Relaxed structures from a DFT study of atomic O adsorbed on hydroxylated monoclinic HfO2(001), with 7.6 bridging OH per nm²

They can include metastable forms and reference structures, such as a clean host or a free molecule. Learned potentials proposed many of the starting structures, and made any amorphous part.

A slab (H16Hf32O73), relaxed in r2SCAN+rVV10 with the first 36 atoms held:
121
Lattice="10.179 0 0 0 10.3684 0 0 0 28" pbc="T T F"
H 3.292 1.962 5
H 8.381 1.962 5.001
H 3.289 7.146 5
H 8.379 7.145 5
O 3.831 1.323 5.473
O 8.92 1.323 5.473
O 3.829 6.508 5.472
O 8.919 6.507 5.472
H 0.565 0.193 5.641
H 5.654 0.192 5.641
H 0.564 5.377 5.64
H 5.653 5.374 5.643
O 4.339 3.885 5.775
O 9.429 3.885 5.775
O 4.34 9.069 5.774
O 9.429 9.069 5.774
O 1.188 0.791 6.1
O 6.277 0.791 6.099
O 1.187 5.975 6.099
O 6.276 5.973 6.1
Hf 2.993 4.966 6.691
Hf 8.083 4.966 6.691
Hf 2.994 10.15 6.691
Hf 8.083 10.15 6.691
Hf 5.069 2.405 6.925
Hf 10.159 2.406 6.925
Hf 5.069 7.59 6.924
Hf 10.158 7.59 6.924
O 1.733 3.438 7.218
O 6.823 3.437 7.218
O 1.733 8.621 7.218
O 6.823 8.621 7.218
O 3.591 1.225 8.029
O 8.681 1.225 8.029
O 3.591 6.409 8.028
O 8.681 6.409 8.028
O 4.031 3.888 8.315
O 9.126 3.887 8.314
O 4.035 9.07 8.306
O 9.123 9.071 8.309
O 0.816 1.642 8.831
O 5.905 1.645 8.831
O 0.819 6.822 8.834
O 5.902 6.827 8.836
Hf 2.459 2.776 9.205
Hf 7.552 2.773 9.202
Hf 2.466 7.954 9.202
Hf 7.552 7.953 9.198
Hf 4.702 0.217 9.65
Hf 9.784 0.22 9.65
Hf 4.697 5.401 9.66
Hf 9.798 5.398 9.66
O 6.385 4.259 9.944
O 1.291 9.438 9.941
O 6.389 9.445 9.936
O 1.299 4.255 9.967
O 3.125 1.327 10.593
O 8.217 1.327 10.595
O 3.125 6.51 10.618
O 8.224 6.51 10.598
O 3.621 3.842 10.886
O 8.711 3.84 10.878
O 3.622 9.02 10.859
O 8.708 9.02 10.871
O 0.365 0.914 11.518
O 5.444 0.901 11.526
O 0.372 6.094 11.539
O 5.452 6.085 11.531
Hf 7.141 4.938 11.821
Hf 7.137 10.132 11.813
Hf 2.063 10.152 11.792
Hf 2.067 4.948 11.853
Hf 4.285 2.403 12.281
Hf 9.377 2.397 12.274
Hf 4.287 7.578 12.275
Hf 9.356 7.571 12.257
O 0.86 3.511 12.637
O 5.956 3.49 12.616
O 0.833 8.716 12.623
O 5.943 8.696 12.616
O 2.71 1.284 13.166
O 7.794 1.273 13.165
O 2.705 6.479 13.237
O 7.804 6.456 13.168
O 8.258 3.935 13.44
O 8.257 9.118 13.434
O 3.157 9.158 13.391
O 3.187 3.942 13.46
O 10.084 1.739 14.247
O 5.011 6.947 14.23
O 4.995 1.732 14.266
O 10.109 6.905 14.266
Hf 1.691 2.724 14.532
Hf 6.76 2.742 14.54
Hf 6.773 7.942 14.544
Hf 1.622 8.02 14.473
Hf 3.748 0.182 14.794
Hf 8.827 0.211 14.783
Hf 8.831 5.374 14.796
Hf 3.8 5.419 14.857
O 5.611 4.418 15.275
O 0.481 9.607 15.32
O 5.582 9.575 15.338
O 0.434 4.319 15.365
O 2.324 1.181 15.697
O 7.484 1.283 15.718
O 7.491 6.471 15.712
H 1.124 10.268 15.69
H 1.062 4.932 15.799
H 6.217 5.015 15.764
O 2.143 6.388 15.805
H 6.199 10.185 15.792
O 2.948 3.758 15.906
O 2.952 8.888 15.883
O 7.985 3.834 16
O 8.023 9.023 15.989
H 3.397 8.184 16.401
H 8.53 3.197 16.468
H 8.535 8.388 16.494
O 3.387 6.415 16.622
H 2.957 3.624 16.855

A slab (H16Hf32O73), relaxed in r2SCAN+rVV10 with the first 36 atoms held:
121
Lattice="10.179 0 0 0 10.3684 0 0 0 28" pbc="T T F"
H 3.292 1.962 5
H 8.381 1.962 5.001
H 3.289 7.146 5
H 8.379 7.145 5
O 3.831 1.323 5.473
O 8.92 1.323 5.473
O 3.829 6.508 5.472
O 8.919 6.507 5.472
H 0.565 0.193 5.641
H 5.654 0.192 5.641
H 0.564 5.377 5.64
H 5.653 5.374 5.643
O 4.339 3.885 5.775
O 9.429 3.885 5.775
O 4.34 9.069 5.774
O 9.429 9.069 5.774
O 1.188 0.791 6.1
O 6.277 0.791 6.099
O 1.187 5.975 6.099
O 6.276 5.973 6.1
Hf 2.993 4.966 6.691
Hf 8.083 4.966 6.691
Hf 2.994 10.15 6.691
Hf 8.083 10.15 6.691
Hf 5.069 2.405 6.925
Hf 10.159 2.406 6.925
Hf 5.069 7.59 6.924
Hf 10.158 7.59 6.924
O 1.733 3.438 7.218
O 6.823 3.437 7.218
O 1.733 8.621 7.218
O 6.823 8.621 7.218
O 3.591 1.225 8.029
O 8.681 1.225 8.029
O 3.591 6.409 8.028
O 8.681 6.409 8.028
O 4.034 3.886 8.309
O 9.124 3.886 8.307
O 4.037 9.072 8.313
O 9.121 9.072 8.315
O 0.813 1.642 8.836
O 5.909 1.637 8.834
O 0.816 6.829 8.831
O 5.905 6.826 8.83
Hf 2.463 2.769 9.198
Hf 7.555 2.77 9.202
Hf 2.462 7.957 9.202
Hf 7.548 7.96 9.204
Hf 9.791 5.402 9.649
Hf 4.708 0.214 9.661
Hf 9.786 0.216 9.66
Hf 4.695 5.404 9.65
O 1.299 4.261 9.937
O 6.381 4.254 9.94
O 1.296 9.443 9.945
O 6.389 9.438 9.966
O 3.135 1.326 10.599
O 8.214 1.326 10.618
O 3.127 6.511 10.594
O 8.214 6.511 10.593
O 3.619 3.835 10.871
O 8.711 3.836 10.859
O 3.622 9.024 10.878
O 8.711 9.026 10.885
O 0.364 0.902 11.53
O 5.462 0.91 11.539
O 0.356 6.085 11.525
O 5.455 6.098 11.517
Hf 2.048 4.947 11.814
Hf 7.153 4.967 11.792
Hf 2.052 10.122 11.821
Hf 7.156 10.132 11.853
Hf 4.267 2.386 12.257
Hf 9.377 2.394 12.275
Hf 4.288 7.581 12.274
Hf 9.374 7.587 12.281
O 0.853 3.513 12.617
O 5.923 3.531 12.622
O 0.866 8.675 12.616
O 5.949 8.695 12.636
O 2.715 1.272 13.169
O 7.795 1.294 13.237
O 2.705 6.457 13.165
O 7.8 6.468 13.166
O 3.168 3.934 13.434
O 8.247 3.973 13.391
O 3.169 9.119 13.439
O 8.276 9.126 13.459
O 10.102 1.761 14.229
O 4.995 6.923 14.246
O 5.02 1.72 14.266
O 10.085 6.915 14.265
Hf 1.684 2.757 14.544
Hf 6.712 2.834 14.473
Hf 1.67 7.925 14.54
Hf 6.781 7.908 14.531
Hf 3.741 0.189 14.796
Hf 3.738 5.395 14.783
Hf 8.838 5.365 14.794
Hf 8.89 0.234 14.857
O 0.492 4.389 15.339
O 5.572 4.423 15.319
O 0.521 9.6 15.277
O 5.524 9.502 15.365
O 2.402 1.287 15.713
H 6.215 5.085 15.688
O 7.413 6.364 15.696
O 2.395 6.467 15.718
O 7.234 1.202 15.805
H 1.109 4.999 15.793
H 6.15 10.116 15.801
H 1.127 10.194 15.768
O 8.041 3.702 15.883
O 8.039 8.94 15.905
O 2.934 3.838 15.988
O 2.896 9.018 16
H 8.485 2.998 16.401
H 3.443 3.204 16.497
H 3.441 8.381 16.467
O 8.478 1.231 16.621
H 8.054 8.798 16.853
